Relaxed structures from a DFT study of one Xe atom in organosilicate glass (SiCOH) with two methyl groups to three Si (modelled as Si27C18O45H54)

They can include metastable forms, forms that only their symmetry keeps from distorting, and reference structures, such as a clean host or a free molecule. Many lattices were held, and may come from another functional. Learned potentials proposed many of the starting structures, and made any amorphous part.

A cell of the film with one added Xe (18 C, 54 H, 45 O, 27 Si and 1 Xe atoms), relaxed in r2SCAN+rVV10:
145
Lattice="12.0142 -0.9735 0.2358 -0.9962 12.2226 0.3549 0.2379 0.334 12.0871" pbc="T T T"
H 1.125 8.959 0.315
O 10.155 6 0.422
O 0.58 6.222 0.389
H 6.242 3.029 0.487
Si 2.05 5.58 0.582
H 3.622 1.773 0.668
H 7.941 2.812 0.933
O 4.138 8.848 0.943
Si 11.257 5.509 1.505
H 10.144 9.653 1.464
H 9.332 11.219 1.594
O 7.928 5.975 1.79
O 10.795 4.112 2.204
O 2.342 5.352 2.151
H -0.36 8.756 2.161
C 9.847 10.442 2.163
H 11.486 1.071 2.311
O 5.782 7.369 2.374
Si 4.655 8.526 2.43
H 9.754 1.359 2.466
C -0.517 7.754 2.571
H 10.753 10.893 2.577
Si 7.269 6.987 2.855
C 10.71 1.426 2.997
O 8.158 8.321 3.012
H 1.613 9.759 2.975
O 5.248 9.883 3.076
H 0.329 7.509 3.221
H 7.323 3.701 3.288
H 3.407 2.777 3.422
H 10.607 6.808 3.445
O 3.445 8 3.364
H 0.592 11.135 3.421
H 7.62 1.97 3.545
Si 11.036 3.162 3.509
Si 8.794 9.736 3.497
Si 2.082 4.853 3.675
C 1.438 10.521 3.738
O 0.555 4.32 3.798
H 2.325 11.164 3.769
H 5.818 0.299 3.92
H 10.67 0.749 3.855
O 7.572 10.732 3.932
H 1.163 2.024 4.037
C 7.355 2.909 4.042
H 4.347 4.145 4.042
C 3.381 3.629 4.109
O 7.204 6.191 4.252
H 0.659 0.371 4.421
Si 6.042 10.408 4.402
H 6.349 2.792 4.459
C 6.162 -0.353 4.728
O 10.037 3.615 4.706
O 2.231 6.123 4.691
H 2.295 0.903 4.824
C 1.253 1.224 4.77
O 9.698 9.461 4.821
Si 3.102 7.466 4.857
H 3.266 3.257 5.13
H 6.787 0.239 5.402
Si 8.576 3.312 5.361
Si 1.147 9.742 5.385
O -0.3 9.002 5.48
O 6.11 9.196 5.499
O 9.33 6.952 5.628
O 2.269 8.594 5.649
H 4.285 11.535 5.645
Si 7.91 6.185 5.711
O 4.452 7.173 5.709
Si 10.138 8.329 5.887
O 8.133 4.664 6.173
Si 0.586 1.692 6.415
O 8.634 2.101 6.436
H 8.11 11.148 6.373
O 11.042 1.13 6.497
Si 5.653 7.977 6.455
O 1.264 10.845 6.564
O 6.896 6.96 6.709
H 4.783 4.94 6.85
O 1.397 2.937 7.093
H 5.863 3.575 7.148
Si 9.577 1.011 7.196
H 1.207 6.075 7.26
O 0.665 0.385 7.393
O 9.84 8.872 7.371
C 7.94 11.523 7.386
C 5.006 4.127 7.546
H 4.146 3.45 7.562
H 6.878 11.423 7.622
H 2.867 5.692 7.719
O 5.198 8.501 7.913
C 1.827 5.631 8.046
Si 0.699 11.369 8.004
H 8.5 10.868 8.06
H 3.559 0.582 8.151
H 11.128 6.26 8.303
Si 1.254 3.918 8.395
O -0.099 10.161 8.739
O 9.687 1.384 8.775
H 1.712 6.244 8.948
Si 10.432 8.527 8.86
H 9.515 6.26 9.019
C 2.099 11.953 9.012
O 11.712 3.042 9.071
C 10.512 6.708 9.091
Xe 6.299 0.881 9.248
Si 5.438 4.717 9.246
H 2.859 11.18 9.157
O 5.337 6.331 9.405
Si 5.533 7.926 9.404
H 2.749 0.082 9.633
O 2.099 3.204 9.598
O 6.941 4.205 9.572
Si 10.43 2.39 9.816
O 7.046 8.324 9.793
O 9.477 9.302 9.918
H 10.941 6.416 10.055
O 9.42 3.597 10.2
O 4.47 4.072 10.386
O 4.519 8.645 10.438
H 1.456 9.112 10.644
H 7.618 11.476 10.67
Si 8.001 4.097 10.789
Si 8.11 9.082 10.762
Si 3.06 3.453 10.883
H 11.557 0.605 11.078
H 3.889 1.153 11.27
C 10.938 1.474 11.33
O 8.161 5.622 11.32
H 2.208 10.507 11.435
C 7.484 10.679 11.407
C 2.009 9.436 11.53
H 6.423 10.616 11.671
C 3.314 1.894 11.829
Si 3.585 8.525 11.759
H 10.062 1.12 11.884
H 7.391 1.976 11.945
O 2.34 4.516 11.882
H 11.513 2.132 11.991
O 8.472 8.117 12.026
H 2.351 1.447 12.104
O 3.375 6.94 12.064
C 7.458 3.038 12.2
H 8.037 10.957 12.309
Si 8.805 6.59 12.412

A cell of the film with one added Xe (18 C, 54 H, 45 O, 27 Si and 1 Xe atoms), relaxed in r2SCAN+rVV10:
145
Lattice="12.0142 -0.9735 0.2358 -0.9962 12.2226 0.3549 0.2379 0.334 12.0871" pbc="T T T"
C 7.764 2.847 0.364
H 1.359 9.158 0.437
Si 1.962 5.711 0.545
O 0.605 6.58 0.595
H 2.828 1.895 0.683
Xe 5.361 0.103 0.863
H 6.856 3.081 0.929
H 8.628 3.113 0.984
O 4.361 8.761 0.96
H 10.129 9.635 1.519
Si 11.172 5.616 1.556
H 9.162 11.112 1.575
O 7.898 5.996 1.705
O 2.365 5.202 2.022
H 11.4 1.05 2.113
O 10.815 4.111 2.079
C 9.765 10.429 2.179
H 9.676 1.34 2.36
Si 4.697 8.418 2.492
H -0.655 8.77 2.465
O 5.765 7.212 2.588
H 10.625 10.99 2.553
C 10.66 1.402 2.838
Si 7.316 6.915 2.891
C 11.195 6.754 2.989
O 8.128 8.298 3.019
H 1.534 9.65 2.963
O 5.266 9.75 3.2
H 7.226 3.638 3.336
O 3.378 7.934 3.289
H 3.417 2.68 3.381
Si 11.028 3.122 3.365
H -0.021 7.437 3.445
H 0.582 11.071 3.429
Si 8.778 9.691 3.543
H 7.541 1.907 3.561
Si 2.077 4.757 3.561
H 10.26 6.691 3.55
H 10.661 0.72 3.694
O 0.549 4.223 3.656
C 1.417 10.43 3.72
H 2.329 11.037 3.707
H 1.065 1.911 3.951
C 3.38 3.553 4.038
H 4.342 4.074 3.955
H 5.748 0.13 4.066
C 7.316 2.845 4.082
O 7.564 10.66 4.059
O 7.462 6.066 4.246
H 0.627 0.27 4.45
Si 6.046 10.283 4.526
H 6.346 2.723 4.576
O 10.045 3.566 4.578
O 2.187 6.039 4.571
H 2.279 0.851 4.698
C 1.228 1.149 4.711
Si 3.066 7.37 4.782
O 9.724 9.377 4.825
H 3.264 3.219 5.073
C 5.136 11.717 5.224
Si 8.63 3.227 5.316
Si 1.17 9.671 5.384
H 6.756 0.112 5.519
O -0.276 8.942 5.527
O 4.428 7.053 5.611
O 2.274 8.497 5.615
O 6.147 9.047 5.594
Si 7.988 6.079 5.777
H 4.279 11.36 5.81
O 9.331 6.962 5.887
Si 10.18 8.332 5.969
O 8.258 4.554 6.207
O 8.755 1.975 6.325
Si 0.68 1.682 6.382
Si 5.614 7.783 6.451
H 7.872 11.029 6.544
O 11.081 0.825 6.605
O 1.336 10.778 6.552
O 6.821 6.727 6.691
O 1.32 3.111 6.846
H 1.107 6.27 7.016
H 4.493 4.802 7.148
Si 9.581 0.9 7.223
H 5.964 3.837 7.255
O 10.001 9.034 7.408
O 1.129 0.552 7.467
H 2.758 5.868 7.498
C 7.793 11.471 7.54
H 4.408 3.146 7.763
C 5.016 4.058 7.754
C 1.712 5.811 7.804
H 6.74 11.499 7.837
H 4.155 0.194 7.913
O 5.125 8.237 7.92
Si 0.973 11.399 8.02
Si 1.144 4.097 8.137
H 8.326 10.804 8.22
H 11.304 6.429 8.35
H 1.593 6.413 8.713
O 9.627 1.414 8.764
O 11.588 3.18 8.778
O 0.027 10.354 8.837
Si 10.572 8.69 8.907
C 2.558 11.738 8.885
H 3.141 10.826 9.048
H 9.711 6.397 9.104
C 10.695 6.875 9.144
O 1.965 3.419 9.371
Si 5.601 7.825 9.426
H 3.391 0.004 9.494
Si 5.364 4.615 9.48
O 5.464 6.235 9.61
Si 10.4 2.526 9.664
O 7.122 8.324 9.666
O 9.533 9.406 9.93
O 9.378 3.727 10.022
O 6.757 3.934 9.954
H 11.152 6.611 10.103
H 7.043 11.335 10.409
O 4.235 4.094 10.531
O 4.634 8.62 10.451
Si 8.115 9.138 10.677
Si 2.708 3.626 10.795
H 1.601 9.344 10.762
H 11.685 0.868 10.919
Si 8.068 4.13 10.876
C 11.037 1.709 11.188
O 8.165 5.721 11.212
C 7.374 10.715 11.247
H 3.072 1.232 11.308
H 2.5 10.656 11.544
O 1.955 4.804 11.636
C 2.217 9.603 11.629
H 10.212 1.318 11.791
C 2.594 2.087 11.793
H 11.604 2.412 11.808
Si 3.714 8.553 11.783
H 8.106 11.295 11.817
H 6.512 10.514 11.892
H 1.543 1.834 11.961
O 8.437 8.201 11.977
O 3.373 6.989 12.059
H 8.024 2.102 12.277
Si 8.782 6.671 12.344
O 10.372 6.42 12.486

A cell of the film with one added Xe (18 C, 54 H, 45 O, 27 Si and 1 Xe atoms), relaxed in r2SCAN+rVV10:
145
Lattice="12.0142 -0.9735 0.2358 -0.9962 12.2226 0.3549 0.2379 0.334 12.0871" pbc="T T T"
H 1.357 1.82 0.343
H 7.831 1.752 0.285
H 1.277 9.125 0.312
C 7.724 2.832 0.413
Si 2 5.703 0.578
O 0.635 6.556 0.628
H 3.088 1.869 0.711
H 6.771 3.021 0.919
O 4.267 8.894 0.946
H 8.529 3.175 1.075
H 10.003 9.701 1.43
Si 11.193 5.598 1.568
H 9.132 11.228 1.613
O 7.945 6 1.744
O 2.371 5.135 2.043
O 10.841 4.114 2.148
C 9.725 10.481 2.147
H 11.41 1.054 2.195
H 9.689 1.375 2.404
O 5.789 7.318 2.429
Si 4.692 8.504 2.443
H -0.65 8.805 2.356
H 10.636 10.973 2.496
C 10.661 1.416 2.906
C 11.192 6.808 2.936
Si 7.297 6.964 2.859
H 1.53 9.648 2.901
O 8.135 8.326 3.035
O 5.261 9.833 3.157
H 7.265 3.677 3.328
O 3.429 7.957 3.291
Si 11.04 3.132 3.44
H -0.036 7.524 3.417
H 0.607 11.086 3.373
H 3.433 2.675 3.468
H 10.248 6.778 3.483
Si 8.771 9.735 3.53
H 7.58 1.946 3.551
Si 2.091 4.752 3.599
H 2.355 11.022 3.637
O 0.559 4.233 3.736
C 1.433 10.43 3.658
H 10.631 0.729 3.758
H 5.793 0.234 3.976
H 1.073 1.932 3.955
C 7.336 2.879 4.071
C 3.383 3.554 4.117
H 4.347 4.073 4.055
O 7.557 10.695 4.062
O 7.315 6.13 4.234
H 0.604 0.283 4.402
H 6.352 2.753 4.535
Si 6.021 10.354 4.501
O 10.049 3.581 4.646
O 2.216 6.066 4.561
H 2.25 0.844 4.721
C 1.202 1.152 4.703
Si 3.097 7.394 4.776
O 9.744 9.438 4.798
H 3.239 3.227 5.15
C 5.122 11.813 5.156
Si 8.608 3.27 5.343
Si 1.177 9.685 5.327
H 6.723 0.193 5.483
O -0.271 8.958 5.468
O 4.443 7.08 5.631
O 2.282 8.52 5.59
O 6.07 9.137 5.592
Si 7.949 6.138 5.726
O 9.328 6.974 5.731
H 4.226 11.481 5.696
Si 10.18 8.336 5.896
O 8.205 4.619 6.181
Si 0.608 1.648 6.369
O 8.686 2.047 6.397
O 11.022 0.911 6.541
Si 5.611 7.853 6.461
O 1.333 10.806 6.484
H 7.838 11.091 6.52
O 6.861 6.844 6.69
O 1.327 3.004 6.928
H 4.986 4.781 7.014
H 1.241 6.156 7.057
Si 9.55 0.947 7.229
O 0.916 0.433 7.411
H 5.871 3.317 7.446
O 9.968 8.958 7.365
H 2.875 5.653 7.496
C 7.781 11.508 7.528
H 4.118 3.394 7.693
C 5.046 3.972 7.747
C 1.838 5.677 7.84
H 3.956 0.377 7.911
O 5.137 8.268 7.945
H 6.736 11.51 7.855
Si 0.892 11.366 7.954
Si 1.176 4.005 8.211
H 11.293 6.305 8.246
H 8.346 10.831 8.176
H 1.788 6.308 8.736
O 0.042 10.221 8.74
O 9.655 1.407 8.785
O 11.623 3.163 8.845
Si 10.578 8.571 8.836
C 2.413 11.851 8.852
H 9.699 6.285 9.005
C 10.69 6.751 9.045
H 3.082 11.004 9.03
Si 5.604 7.793 9.436
H 3.161 0.088 9.457
O 1.96 3.3 9.46
Si 5.378 4.571 9.467
O 5.429 6.197 9.572
Si 10.425 2.498 9.714
O 7.136 8.249 9.698
O 6.785 3.925 9.948
O 9.578 9.279 9.896
H 11.146 6.472 10.001
O 9.398 3.689 10.091
H 7.178 11.285 10.396
O 4.264 4.021 10.523
O 4.652 8.584 10.475
Si 8.17 9.06 10.669
H 1.576 9.197 10.651
Si 2.737 3.591 10.854
Si 8.068 4.096 10.911
H 11.744 0.862 10.991
Xe 5.72 0.606 11.202
C 11.053 1.675 11.238
C 7.515 10.669 11.232
O 8.15 5.686 11.251
H 2.402 10.589 11.367
H 2.724 1.178 11.487
C 2.156 9.534 11.514
O 2.017 4.839 11.614
H 10.226 1.254 11.818
Si 3.691 8.565 11.778
H 8.3 11.223 11.754
H 11.574 2.4 11.874
H 6.676 10.52 11.918
C 2.596 2.141 11.985
O 8.496 8.159 11.992
O 3.417 7.007 12.156
Si 8.812 6.626 12.364
O 10.395 6.327 12.467

A cell of the film with one added Xe (18 C, 54 H, 45 O, 27 Si and 1 Xe atoms), relaxed in r2SCAN+rVV10:
145
Lattice="12.0142 -0.9735 0.2358 -0.9962 12.2226 0.3549 0.2379 0.334 12.0871" pbc="T T T"
H 7.678 1.946 0.37
O 0.551 6.044 0.376
H 1.116 8.884 0.369
H 3.4 1.58 0.557
Si 2.051 5.484 0.603
O 4.162 8.836 0.927
H 9.983 9.817 1.432
Si 11.234 5.434 1.47
Xe 5.32 3.977 1.568
H 9.143 11.364 1.617
O 8.047 6.05 1.89
H -0.432 8.777 1.9
O 2.279 5.222 2.178
C 9.71 10.598 2.15
O 10.76 4.134 2.325
O 5.834 7.406 2.379
C -0.525 7.808 2.399
Si 4.671 8.529 2.418
H 11.298 1.093 2.455
H 10.63 11.064 2.515
H 9.584 1.437 2.667
Si 7.316 7.054 2.907
H 1.618 9.832 2.941
H 0.368 7.649 3.015
O 8.148 8.422 3.064
O 5.22 9.907 3.062
C 10.558 1.474 3.164
H 10.638 6.888 3.322
O 3.453 7.975 3.324
H 0.608 11.214 3.393
H 7.453 3.571 3.539
Si 8.74 9.861 3.53
Si 10.986 3.198 3.639
H 3.386 2.743 3.712
Si 2.034 4.822 3.734
C 1.452 10.595 3.707
H 2.344 11.229 3.736
H 5.75 0.371 3.923
O 0.521 4.271 3.879
H 10.527 0.801 4.028
H 7.695 1.873 3.983
O 7.495 10.809 4.01
H 1.022 1.964 4.08
C 3.279 3.624 4.348
O 7.23 6.26 4.308
C 7.442 2.863 4.373
H 4.254 4.117 4.414
Si 5.953 10.454 4.411
H 0.556 0.318 4.535
C 6.017 -0.332 4.717
O 2.158 6.166 4.654
H 2.218 0.868 4.801
C 1.172 1.178 4.819
H 6.421 2.822 4.766
Si 3.071 7.475 4.819
O 9.702 9.612 4.817
O 10.081 3.72 4.883
Si 1.146 9.791 5.34
H 2.994 3.304 5.352
O -0.311 9.067 5.385
H 6.578 0.211 5.482
O 5.998 9.251 5.515
H 4.094 11.529 5.534
Si 8.664 3.416 5.628
O 2.263 8.635 5.589
O 9.29 7.13 5.699
O 4.409 7.165 5.688
Si 7.908 6.305 5.78
Si 10.156 8.479 5.878
O 8.179 4.817 6.313
Si 0.64 1.692 6.499
Si 5.564 8.015 6.457
O 1.246 10.843 6.562
H 7.681 11.397 6.621
O 11.05 0.946 6.71
H 5.155 4.796 6.685
O 6.84 7.053 6.74
O 8.823 2.321 6.806
O 1.372 3.064 7
H 5.743 3.225 7.244
H 1.268 6.207 7.188
H 4.035 3.641 7.42
O 9.97 9.083 7.358
Si 9.623 1.07 7.476
C 5.049 4.043 7.47
H 2.945 5.759 7.511
O 1.002 0.516 7.568
C 7.692 11.721 7.667
C 1.933 5.736 7.919
O 5.069 8.518 7.91
H 4.031 0.197 8.037
H 6.659 11.799 8.021
Si 0.872 11.37 8.062
H 11.185 6.37 8.221
H 8.196 10.932 8.234
Si 1.316 4.048 8.302
H 1.917 6.348 8.83
O -0.055 10.273 8.835
H 9.559 6.365 8.899
Si 10.483 8.638 8.851
C 2.449 11.678 8.948
O 11.79 3.213 9.015
C 10.556 6.81 9.004
H 3.05 10.767 9.037
O 9.864 1.395 9.053
Si 5.471 4.694 9.143
O 5.22 6.292 9.307
O 7.029 4.342 9.416
Si 5.457 7.882 9.363
O 2.164 3.315 9.486
O 6.996 8.232 9.701
Si 10.588 2.591 9.899
O 9.426 9.301 9.891
H 2.267 12.08 9.947
H 10.959 6.488 9.97
O 9.53 3.803 10.11
O 4.581 3.966 10.3
O 4.484 8.567 10.454
Si 8.013 3.973 10.647
H 7.036 11.157 10.616
Si 8.063 8.95 10.703
H 1.422 9.057 10.696
H 7.834 1.556 10.842
Si 3.129 3.426 10.784
H 4.03 1.153 11.099
H 11.853 1.06 11.332
C 7.37 10.491 11.419
C 11.189 1.915 11.502
H 6.401 2.321 11.543
C 7.487 2.396 11.456
H 2.166 10.454 11.49
H 2.342 1.257 11.634
C 3.3 1.787 11.611
O 7.995 5.269 11.629
C 1.985 9.379 11.577
O 2.464 4.462 11.848
Si 3.569 8.479 11.789
O 8.449 7.882 11.866
H 8.129 11.029 11.994
H 10.352 1.576 12.122
H 11.741 2.676 12.063
H 6.513 10.29 12.069
O 3.35 6.912 12.16
O 10.361 6.128 12.428
Si 8.773 6.413 12.434

A cell of the film with one added Xe (18 C, 54 H, 45 O, 27 Si and 1 Xe atoms), relaxed in r2SCAN+rVV10:
145
Lattice="12.0142 -0.9735 0.2358 -0.9962 12.2226 0.3549 0.2379 0.334 12.0871" pbc="T T T"
Si 2.015 5.734 0.438
H 5.609 3.111 0.455
H 1.526 8.952 0.757
O 4.499 8.584 0.917
H 7.202 2.682 1.104
Si 11.273 5.549 1.246
H 9.957 9.654 1.229
H -0.524 8.934 1.572
H 9.645 11.301 1.795
O 8.145 5.937 1.881
O 2.125 5.9 2.041
H 9.996 1.655 2.098
C -0.537 7.985 2.113
C 10.018 10.319 2.096
O 11.026 4.255 2.195
H 11.655 1.082 2.308
H 11.073 10.432 2.364
H 4.378 4.373 2.484
Si 4.921 8.394 2.45
O 5.944 7.15 2.583
H 0.389 7.895 2.69
C 10.812 1.555 2.823
H 3.445 2.909 2.833
Si 7.477 6.875 2.994
O 5.636 9.746 2.964
H 1.635 9.839 3.047
H 10.652 7.035 3.069
O 8.3 8.252 3.114
C 3.702 3.903 3.21
Si 11.27 3.233 3.435
H 7.61 3.61 3.432
Si 2.249 5.017 3.404
O 3.651 8.09 3.404
Si 9.04 9.646 3.503
H 10.478 0.881 3.614
H 5.983 0.081 3.688
H 7.943 1.884 3.692
O 0.825 4.277 3.663
H 0.784 11.252 3.694
C 1.592 10.539 3.885
H 2.536 11.094 3.901
O 7.872 10.694 3.966
H 4.258 3.793 4.142
C 7.682 2.824 4.19
Si 6.334 10.302 4.33
O 7.507 6.046 4.369
H 0.682 1.972 4.594
H 6.692 2.701 4.642
O 2.515 6.07 4.623
O 10.357 3.653 4.718
O 9.981 9.37 4.794
Si 3.324 7.443 4.859
C 5.366 11.738 4.9
H 1.242 0.335 4.953
H 11.529 -0.324 5.085
H 6.922 0.198 5.185
C 0.47 1.071 5.175
Si 8.95 3.265 5.455
O -0.097 8.866 5.519
O 6.383 9.11 5.457
Si 1.327 9.65 5.479
H 4.506 11.373 5.472
O 4.679 7.143 5.696
O 2.47 8.516 5.703
Xe 3.881 1.493 5.803
Si 8.161 6.1 5.848
O 9.528 6.944 5.801
Si 10.369 8.309 5.946
O 8.461 4.585 6.312
O 9.18 2.014 6.453
Si 5.878 7.936 6.45
H 5.461 5.022 6.734
H 0.602 5.988 6.736
O 1.366 10.701 6.702
O 7.081 6.884 6.779
H 7.473 11.176 6.824
Si 0.388 1.43 6.981
H 3.952 4.258 7.242
O 0.948 2.919 7.334
H 5.475 3.36 7.317
H 2.255 5.718 7.282
H 7.161 -0.29 7.412
O 10.119 9.005 7.384
C 5.019 4.343 7.462
Si 9.336 0.908 7.64
C 1.213 5.748 7.613
O 10.86 0.359 7.704
O 1.251 0.353 7.848
C 7.231 11.686 7.76
O 5.386 8.533 7.87
H 10.852 6.229 8.232
Si 1.032 11.15 8.235
H 1.116 6.565 8.337
Si 0.725 4.154 8.377
H 7.417 10.961 8.559
H 3.265 12.032 8.618
Si 10.533 8.563 8.915
O 0.054 10.04 8.928
O 9.043 1.621 9.072
O 11.172 3.222 9.058
H 9.327 6.441 9.089
C 10.384 6.739 9.08
H 3.176 10.331 9.077
C 2.638 11.283 9.11
Si 5.337 4.816 9.203
O 5.354 6.421 9.446
Si 5.625 8.001 9.394
O 6.767 4.173 9.636
O 1.617 3.864 9.704
O 7.134 8.359 9.829
O 9.557 9.359 9.947
Si 10.066 2.495 10.002
H 10.845 6.355 9.994
O 4.208 4.176 10.177
H 2.529 11.572 10.154
H 3.105 1.27 10.378
O 4.59 8.781 10.371
O 9.152 3.619 10.715
H 11.447 0.618 10.787
Si 2.803 3.647 10.775
Si 8.203 9.098 10.81
H 7.436 11.45 10.775
Si 7.641 4.112 10.999
H 1.544 9.491 11.101
C 10.887 1.432 11.262
C 2.923 1.882 11.265
O 7.768 5.656 11.501
C 7.541 10.656 11.52
H 1.991 1.536 11.725
Si 3.759 8.559 11.749
O 3.373 6.979 11.81
H 10.138 0.986 11.924
H 6.708 2.03 11.91
H 11.579 2.021 11.873
C 2.259 9.602 11.92
H 3.743 1.717 11.972
O 8.563 8.088 12.044
H 6.56 10.472 11.972
H 2.513 10.659 12.037
O 2.462 4.526 12.112
O 0.777 6.594 12.12
C 6.835 3.055 12.278
O 10.296 6.082 12.276
H 8.205 11.023 12.308
Si 8.754 6.528 12.412

A cell of the film with one added Xe (18 C, 54 H, 45 O, 27 Si and 1 Xe atoms), relaxed in r2SCAN+rVV10:
145
Lattice="12.0142 -0.9735 0.2358 -0.9962 12.2226 0.3549 0.2379 0.334 12.0871" pbc="T T T"
O 0.569 6.12 0.384
H 1.242 8.862 0.527
H 6.358 2.996 0.573
Si 2.057 5.52 0.595
H 8.084 2.891 0.968
O 4.28 8.676 0.984
Xe 4.944 0.133 1.097
H 10.019 9.668 1.446
Si 11.234 5.451 1.473
H 9.117 11.182 1.581
O 7.976 6.025 1.782
H -0.429 8.725 2.094
C 9.721 10.462 2.139
O 10.755 4.075 2.205
O 2.383 5.399 2.166
H 11.409 1.019 2.366
C -0.542 7.723 2.519
Si 4.706 8.411 2.508
H 10.621 10.979 2.481
H 9.687 1.327 2.592
O 5.789 7.215 2.583
Si 7.333 6.93 2.942
H 1.585 9.778 2.989
C 10.668 1.401 3.073
H 0.333 7.513 3.144
O 8.132 8.319 3.095
O 5.323 9.767 3.133
H 3.409 2.76 3.41
H 10.604 6.762 3.423
O 3.423 7.983 3.387
Si 11.046 3.146 3.514
H 7.349 3.521 3.516
Si 8.782 9.739 3.543
H 0.531 11.121 3.473
O 0.589 4.274 3.727
Si 2.105 4.839 3.663
C 1.398 10.522 3.767
H 2.267 11.186 3.804
H 7.692 1.814 3.866
H 10.66 0.749 3.953
H 4.376 4.119 4.006
H 5.799 0.213 4.063
C 3.405 3.616 4.092
O 7.572 10.712 4.066
H 1.049 2.017 4.19
C 7.443 2.781 4.317
O 7.416 6.078 4.304
Si 6.046 10.315 4.489
H 0.643 0.353 4.644
O 2.205 6.104 4.691
H 6.465 2.679 4.801
O 10.131 3.641 4.76
O 9.773 9.466 4.801
H 2.298 0.944 4.85
C 1.245 1.228 4.915
Si 3.082 7.438 4.876
H 3.3 3.254 5.118
C 5.092 11.718 5.189
Si 1.148 9.726 5.408
Si 8.736 3.29 5.53
O -0.284 8.961 5.518
H 6.653 0.03 5.602
O 6.141 9.095 5.574
O 4.427 7.114 5.724
O 2.286 8.591 5.668
H 4.177 11.331 5.654
Si 7.988 6.15 5.818
O 9.322 7.051 5.842
Si 10.183 8.408 5.95
O 8.29 4.655 6.318
Si 5.635 7.872 6.5
Si 0.773 1.724 6.62
O 8.953 2.13 6.625
O 1.241 10.834 6.578
O 6.849 6.827 6.747
H 7.783 11.241 6.651
H 0.723 6.352 6.765
O 11.171 0.756 6.959
O 1.357 3.197 7.018
H 5.764 4.221 6.961
H 4.104 4.764 7.245
H 2.4 6.231 7.329
O 9.983 9.121 7.382
Si 9.653 0.951 7.498
C 4.914 4.149 7.645
C 1.357 6.059 7.604
O 1.381 0.639 7.684
H 4.566 3.11 7.655
C 7.727 11.602 7.682
O 5.178 8.384 7.961
H 6.674 11.709 7.965
Si 1.014 11.36 8.105
Si 1.102 4.335 8.166
H 11.016 6.446 8.313
H 8.179 10.833 8.311
H 3.321 12.054 8.375
H 1.139 6.713 8.457
Si 10.486 8.764 8.903
O -0.043 10.382 8.872
H 3.118 10.37 8.879
C 2.662 11.365 8.916
O 11.608 3.177 8.95
O 9.672 1.401 9.064
H 9.464 6.56 9.137
C 10.492 6.942 9.135
Si 5.428 4.658 9.34
O 2.14 4.096 9.383
O 5.384 6.274 9.536
Si 5.562 7.868 9.461
O 6.929 4.109 9.619
O 7.076 8.315 9.809
Si 10.463 2.554 9.904
O 9.444 9.502 9.912
H 2.625 11.685 9.957
H 10.963 6.627 10.071
H 1.914 1.419 10.212
O 9.458 3.773 10.244
O 4.489 3.973 10.488
O 4.543 8.614 10.472
H 6.835 11.228 10.603
Si 2.924 3.59 10.697
H 3.575 1.231 10.771
Si 8.006 4.162 10.826
Si 8.106 9.144 10.765
H 1.477 9.197 10.845
C 2.649 1.783 10.937
H 11.697 0.903 11.256
O 8.059 5.715 11.313
C 7.337 10.683 11.41
C 11.137 1.822 11.454
C 2.082 9.424 11.728
H 2.286 10.499 11.74
Si 3.641 8.456 11.808
H 8.097 11.35 11.828
H 2.29 1.547 11.942
H 7.583 2.028 11.972
H 11.793 2.527 11.977
O 2.384 4.395 12.007
O 3.356 6.867 12.01
O 8.572 8.181 12.003
H 10.315 1.57 12.133
H 6.594 10.462 12.183
C 7.583 3.085 12.256
Si 8.811 6.633 12.388
O 10.383 6.261 12.454
